Relaxed surfaces of PBeLi (R3m)

Miller indices refer to the conventional cell with roughly a = 3.7 Å, c = 46.3 Å. A slab's termination, or an adsorbate's site, needn't be the most stable one. Unless it was free, the lattice is the bulk crystal's, which may come from another functional.

A (0001) slab (5 Be, 5 Li and 5 P atoms), relaxed in r2SCAN+rVV10 with the first 5 atoms held:
15
Lattice="3.7476 0 0 -1.8738 3.2455 0 0 0 27.9409" pbc="T T F"
Be 0 0 11.725
Li 0 2.164 12.978
P 0 0 14.018
Be 1.874 1.082 14.765
Li 0 0 16.294
Li 0 0 6.694
P 0 2.164 7.736
Be 1.874 1.082 8.327
Li 0 2.164 10.052
P 1.874 1.082 11.103
P 1.874 1.082 17.335
Be 0 2.164 17.959
Li 0 0 19.163
P 0 2.164 20.452
Be 1.874 1.082 20.67

A (11-20) slab (30 Be, 30 Li and 30 P atoms), relaxed in r2SCAN+rVV10:
90
Lattice="6.491 0 0 2.1637 15.4464 0 0 0 23.429" pbc="T T F"
Li 6.403 2.292 6.572
Li 2 5.314 6.584
Li 6.635 11.456 6.581
Li 2.28 8.241 6.862
Li 6.414 14.398 6.872
P 2.196 3.017 7.019
P 4.242 6.191 7.017
P 4.415 12.366 7.027
P 6.433 9.162 7.079
P 2.241 15.361 7.069
Be 6.157 7.097 7.294
Be 2.505 13.286 7.286
Be 1.925 0.924 7.462
Be 4.019 4.062 7.455
Be 4.617 10.235 7.468
Be 5.449 0.717 8.846
P 5.454 3.078 8.78
Be 1.098 3.866 8.805
P 1.082 6.242 8.782
Be 3.221 6.941 8.836
Be 7.56 10.014 8.843
P 7.577 12.409 8.77
Be 5.445 13.111 8.842
Li 5.414 5.385 8.949
P 3.217 9.284 8.862
P 5.465 15.433 8.87
Li 3.297 2.283 8.975
Li 3.245 11.583 8.956
Li 5.314 8.292 9.086
Li 3.354 14.467 9.076
Li 6.473 2.325 10.717
Li 2.126 5.395 10.715
Li 2.19 8.221 10.749
Li 6.534 11.569 10.708
P 6.487 0.01 10.802
Be 2.164 0.763 10.813
P 2.166 3.107 10.801
Be 4.313 3.884 10.797
P 4.311 6.285 10.804
Be 6.483 6.975 10.77
P 6.514 9.284 10.806
Be 4.345 10.056 10.809
P 4.354 12.454 10.813
Be 2.183 13.147 10.765
Li 6.486 14.382 10.763
P 3.242 0.01 12.627
Be 5.41 0.763 12.616
P 5.411 3.107 12.628
Be 1.067 3.884 12.632
P 1.066 6.285 12.625
P 3.268 9.284 12.623
Be 7.59 10.056 12.62
P 7.599 12.454 12.616
Li 3.228 2.325 12.712
Li 5.371 5.395 12.714
Be 3.238 6.975 12.659
Li 5.436 8.221 12.68
Li 3.289 11.569 12.721
Be 5.429 13.147 12.664
Li 3.241 14.382 12.666
Li 2.069 8.292 14.343
Li 6.599 14.467 14.353
Li 6.542 2.283 14.454
Li 2.169 5.385 14.48
Li 6.491 11.583 14.473
Be 2.203 0.717 14.583
P 2.208 3.078 14.649
Be 4.344 3.866 14.624
P 4.327 6.242 14.647
Be 6.467 6.941 14.593
P 6.462 9.284 14.567
Be 4.315 10.014 14.586
Be 2.2 13.111 14.587
P 2.22 15.433 14.558
P 4.332 12.409 14.659
Be 5.17 0.924 15.967
Be 0.773 4.062 15.974
Be 7.863 10.235 15.961
Be 2.911 7.097 16.135
Be 5.75 13.286 16.143
P 3.188 9.162 16.349
P 5.442 3.017 16.41
P 0.997 6.191 16.412
P 7.661 12.366 16.402
P 5.487 15.361 16.36
Li 5.525 8.241 16.567
Li 3.169 14.398 16.557
Li 5.245 5.314 16.845
Li 3.39 11.456 16.848
Li 3.157 2.292 16.857

A (0001) slab (5 Be, 5 Li and 5 P atoms), relaxed in r2SCAN+rVV10 with the first 5 atoms held:
15
Lattice="3.7476 0 0 -1.8738 3.2455 0 0 0 27.9836" pbc="T T F"
Be 0 2.164 11.667
Li 1.874 1.082 13.196
P 0 2.164 14.09
Be 0 0 14.786
Li 1.874 1.082 16.039
Li 0 0 6.837
P 0 2.164 7.965
Be 1.874 1.082 8.564
Li 0 0 9.796
P 1.874 1.082 10.967
P 0 0 17.213
Be 0 2.164 17.781
Li 0 0 19.542
P 0 2.164 20.662
Be 1.874 1.082 20.881

A (10-11) slab (20 Be, 20 Li and 20 P atoms), relaxed in r2SCAN+rVV10 with the first 29 atoms held:
60
Lattice="3.7476 0 0 -1.8738 15.4842 0 0 0 28.5197" pbc="T T F"
P 1.874 0.226 11.274
Be 0 13.422 11.434
Li 0 8.528 11.777
Li 0 5.684 11.976
P 0 3.405 12.136
Be 0 1.032 12.302
P 1.874 12.803 12.562
Be 1.874 10.385 12.731
P 1.874 6.659 12.992
Be 1.874 4.241 13.162
Li 0 14.822 13.505
Li 0 11.986 13.704
P 0 9.716 13.863
Be 0 7.428 14.023
Li 0 2.745 14.351
P 0 0.453 14.512
Be 1.874 13.648 14.672
Li 1.874 8.754 15.015
Li 1.874 5.911 15.214
P 1.874 3.632 15.373
Be 1.874 1.259 15.54
P 0 13.029 15.8
Be 0 10.612 15.969
P 0 6.886 16.23
Be 0 4.467 16.399
Li 1.874 15.049 16.743
Li 1.874 12.213 16.941
P 1.874 9.943 17.1
Be 1.874 7.655 17.261
Li 0 14.434 7.092
Li 0 2.367 7.606
P 1.874 15.413 8.097
Li 1.874 5.553 8.415
Be 1.874 13.36 8.553
P 1.874 3.146 8.83
Be 1.874 0.89 9.023
P 0 12.453 9.175
P 0 6.346 9.716
Be 0 4.053 9.813
Be 0 10.329 9.839
Li 1.874 14.75 10.416
Be 1.874 7.133 10.525
P 1.874 9.484 10.522
Li 1.874 11.794 10.483
Li 1.874 2.571 11.058
Li 1.874 3.007 17.58
P 1.874 0.685 17.884
Li 0 9.101 18.073
Be 0 13.809 18.118
Be 0 1.61 18.421
Li 0 6.142 18.417
P 0 3.807 18.838
P 1.874 13.144 19.09
Be 1.874 10.889 19.2
Be 1.874 4.791 19.363
P 1.874 6.966 19.667
Be 0 7.968 20.135
P 0 10.066 20.277
Li 0 12.577 20.458
Li 1.874 9.279 21.433

A (11-23) slab (30 Be, 30 Li and 30 P atoms), relaxed in r2SCAN+rVV10 with the first 34 atoms held:
90
Lattice="6.491 0 0 -1.0818 15.5596 0 0 0 25.0701" pbc="T T F"
P 4.327 11.913 10.516
Be 2.164 12.604 10.599
Li 0 13.848 10.75
P 2.164 14.882 10.876
Be 5.409 0.049 10.964
Li 3.246 1.603 11.152
P 5.409 2.411 11.25
Be 1.082 3.167 11.342
Li 5.409 4.679 11.526
P 1.082 5.574 11.634
Be 3.245 6.264 11.718
Li 5.409 7.509 11.869
P 3.245 8.541 11.994
Be 1.082 9.282 12.084
Li 3.246 10.8 12.268
P 1.082 11.688 12.376
Be 5.409 12.379 12.46
Li 3.245 13.622 12.61
P 5.409 14.657 12.736
Be 1.082 15.383 12.824
Li 0 1.378 13.013
P 2.164 2.185 13.111
Be 4.327 2.941 13.202
Li 2.164 4.453 13.386
P 4.327 5.348 13.494
Be 0 6.038 13.578
Li 2.164 7.283 13.729
P 0 8.315 13.854
Be 4.327 9.056 13.944
Li 0 10.574 14.128
P 4.327 11.462 14.236
Be 2.164 12.153 14.32
Li 0 13.396 14.471
P 2.164 14.431 14.596
Li 3.149 2.334 6.979
P 2.196 15.551 7.031
Li 0.555 13.952 7.116
Li 5.283 5.121 7.366
Be 5.098 0.691 7.645
P 5.479 2.82 7.559
P 1.02 5.964 7.918
Li 5.512 7.961 8.009
Be 0.775 3.791 8.139
Li 3.319 11.252 8.149
Be 2.936 6.819 8.293
P 3.18 8.908 8.341
P 1.057 12.015 8.69
Li 3.032 14.094 8.685
Be 2.261 0.358 8.906
Be 1.326 9.854 8.852
P 5.432 14.992 8.904
Be 5.586 12.857 9.017
Li 0.075 1.728 9.332
P 2.195 2.651 9.344
Be 4.366 3.398 9.41
Li 2.207 4.908 9.708
P 4.345 5.78 9.68
Be -0.025 6.444 9.808
P -0.052 8.758 10.122
Li 2.037 7.72 10.184
Be 4.295 9.507 10.201
Li -0.063 11.006 10.491
Be 4.379 15.157 14.738
Li 3.303 1.149 14.805
P 5.458 1.916 15.059
Be 1.112 2.691 15.129
Li 5.428 4.214 15.206
Li 5.276 7.077 15.408
P 1.082 5.056 15.46
Be 3.211 5.727 15.481
P 3.168 8.041 15.752
Li 3.192 10.315 15.777
Be 1.012 8.749 15.863
Be 0.777 15.207 16.099
P 0.981 11.167 16.218
Be 5.37 12.013 16.281
Be 4.021 2.724 16.506
P 5.443 14.211 16.471
Li 3.201 13.476 16.629
P 2.199 1.643 16.828
Be -0.347 5.722 17.055
Li 6.384 0.94 17.214
P 4.239 4.783 17.213
Be 4.524 8.806 17.233
Li 1.995 3.858 17.517
P -0.107 7.765 17.522
Li 2.221 6.744 17.584
Be 2.362 11.127 17.665
P 4.283 10.889 17.947
Li -0.057 10.002 18.377
